Relaxed structures from a DFT study of Si on Hf's site next to interstitial N in HfO2 (P21/c)

They can include metastable forms, forms that only their symmetry keeps from distorting, and reference structures, such as a clean host or a free molecule. Many lattices were held, and may come from another functional. Learned potentials proposed many of the starting structures, and made any amorphous part.

A supercell with the defect (47 Hf, 1 N, 96 O and 1 Si atoms, charge +3), relaxed in r2SCAN:
145
Lattice="-4.2489 10.3633 -5.2169 4.2489 10.3633 5.2169 11.0918 -5.1816 -5.2374" pbc="T T T"
Si 6.869 5.244 -9.066
O 6.167 6.424 -8.033
O 6.689 4.018 -7.823
O 6.607 8.997 -7.743
O 8.68 6.233 -7.355
O 8.482 0.883 -7.03
O 3.354 6.058 -7.042
O 8.46 11.205 -7.045
Hf 5.058 10.162 -6.76
Hf 5.015 4.962 -6.71
Hf 7.32 2.411 -6.33
Hf 2.186 7.581 -6.33
Hf 7.271 7.611 -6.319
O 9.033 -1.736 -6.06
O 9.021 3.556 -6.092
O 3.886 3.448 -6.041
O 3.904 8.649 -6.039
O -1.224 8.676 -5.987
O 8.996 8.653 -6.033
O 10.848 1.243 -5.356
O 5.736 1.269 -5.353
O 5.731 6.449 -5.382
O 10.87 6.443 -5.339
O 0.585 6.481 -5.323
O 0.635 11.641 -5.327
O 5.703 11.599 -5.342
O 10.855 11.642 -5.341
O 10.835 -4.012 -5.21
O 6.21 3.923 -5.153
O 1.118 9.118 -5.118
O 6.237 9.069 -5.131
O 11.209 14.387 -5.028
O 8.119 6.78 -4.587
O 8.05 1.745 -4.479
O 2.927 6.882 -4.436
O 2.942 12.087 -4.418
O 7.995 12.054 -4.443
O -2.072 11.941 -4.308
Hf 9.706 -2.322 -4.159
Hf 9.77 2.806 -4.156
Hf -0.417 7.939 -4.188
Hf 9.761 8 -4.156
Hf 9.673 13.078 -4.175
Hf 4.644 2.783 -4.144
Hf 4.633 7.972 -4.136
Hf -0.329 13.215 -4.088
Hf 4.658 13.178 -4.135
Hf 6.848 0.24 -3.732
Hf 11.997 0.197 -3.715
Hf 1.772 5.38 -3.697
Hf 6.873 5.384 -3.723
Hf 11.984 5.411 -3.701
Hf 1.786 10.592 -3.708
Hf 6.829 10.551 -3.692
Hf 11.985 10.593 -3.697
Hf 6.851 15.767 -3.73
O -1.552 9.885 -3.46
N -2.464 10.931 -3.47
O 8.643 14.722 -3.48
O 8.569 -0.831 -3.449
O 3.465 4.274 -3.398
O 8.574 4.28 -3.425
O 3.467 9.476 -3.413
O 8.556 9.456 -3.418
O 3.477 14.678 -3.399
O 10.409 1.329 -2.753
O 5.287 1.333 -2.733
O 0.202 6.495 -2.732
O 5.292 6.491 -2.747
O 10.412 6.537 -2.742
O 0.26 11.736 -2.697
O 5.279 11.689 -2.714
O 10.416 11.761 -2.721
O 5.301 16.887 -2.726
O 5.79 -1.315 -2.514
O 0.683 3.813 -2.485
O 5.793 3.842 -2.515
O 10.893 3.851 -2.529
O 0.593 9.006 -2.525
O 5.777 9.017 -2.506
O 10.901 9.067 -2.519
O 0.709 14.24 -2.49
O 5.805 14.211 -2.514
O 7.64 6.101 -1.877
O 2.491 0.888 -1.782
O 7.617 0.899 -1.845
O 2.502 6.015 -1.799
O 12.707 6.042 -1.806
O 2.493 11.203 -1.776
O 7.611 11.246 -1.836
O 2.511 16.448 -1.783
Hf 4.221 -0.193 -1.521
Hf 4.216 4.94 -1.523
Hf -0.894 4.973 -1.533
Hf 9.327 4.97 -1.546
Hf 4.213 10.136 -1.505
Hf 9.316 10.152 -1.53
Hf -0.895 15.335 -1.524
Hf 4.237 15.331 -1.535
Hf -0.752 10.156 -1.449
Hf 1.296 2.369 -1.084
Hf 6.453 2.382 -1.106
Hf 11.51 2.359 -1.133
Hf 1.339 7.519 -1.09
Hf 6.436 7.554 -1.1
Hf 11.522 7.571 -1.11
Hf 6.412 12.719 -1.092
Hf 1.365 12.761 -1.071
Hf 1.341 17.92 -1.081
O 13.267 3.389 -0.872
O 8.148 3.491 -0.798
O 3.037 8.615 -0.817
O 8.137 8.672 -0.795
O 3.067 13.828 -0.805
O 3.015 3.409 -0.732
O 4.87 6.433 -0.124
O 9.973 6.439 -0.128
O 4.85 11.621 -0.085
O 0.249 3.879 0.123
O 5.378 3.943 0.108
O 10.482 3.917 0.088
O 0.274 9.096 0.115
O 5.346 9.104 0.126
O 10.466 9.113 0.09
O 0.228 14.3 0.113
O 5.362 14.309 0.103
O 2.075 6.87 0.797
O 7.196 6.897 0.783
O 12.276 6.921 0.788
O 2.067 12.111 0.835
O 7.177 12.061 0.794
O 2.033 17.376 0.872
Hf 3.79 7.969 1.081
Hf 8.897 8.005 1.08
Hf 3.795 13.172 1.095
Hf 6.026 5.425 1.521
Hf 5.997 10.574 1.543
O 2.61 4.257 1.823
O 2.608 9.493 1.784
O 7.701 9.481 1.83
O 2.628 14.721 1.778
O 4.437 6.509 2.497
O 4.406 11.693 2.554
O 4.908 9.02 2.765
Hf 3.301 10.119 3.655
